Relaxed crystal structures

La5W2O12 (C2/m), relaxed in r2SCAN:
{"group": "C2/m", "cell": {"a": 12.984, "b": 5.895, "c": 8.006, "beta": 107.94}, "sites": [["La", "2a", 0, 0, 0], ["La", "4i", 0.311, 0, 0.1433], ["La", "4i", 0.3138, 0, 0.6713], ["W", "4h", 0, 0.2144, 0.5], ["O", "4i", 0.0017, 0, 0.6962], ["O", "4i", 0.4998, 0, 0.3344], ["O", "8j", 0.1573, 0.2513, 0.0801], ["O", "8j", 0.1552, 0.2504, 0.5752]]}

Ba4LaO5 (R-3m), relaxed in r2SCAN:
{"group": "R-3m", "cell": {"a": 3.828, "c": 47.806}, "sites": [["La", "3a", 0, 0, 0], ["Ba", "6c", 0, 0, 0.2003], ["Ba", "6c", 0, 0, 0.3993], ["O", "6c", 0, 0, 0.0974], ["O", "6c", 0, 0, 0.3075], ["O", "3b", 0, 0, 0.5]]}
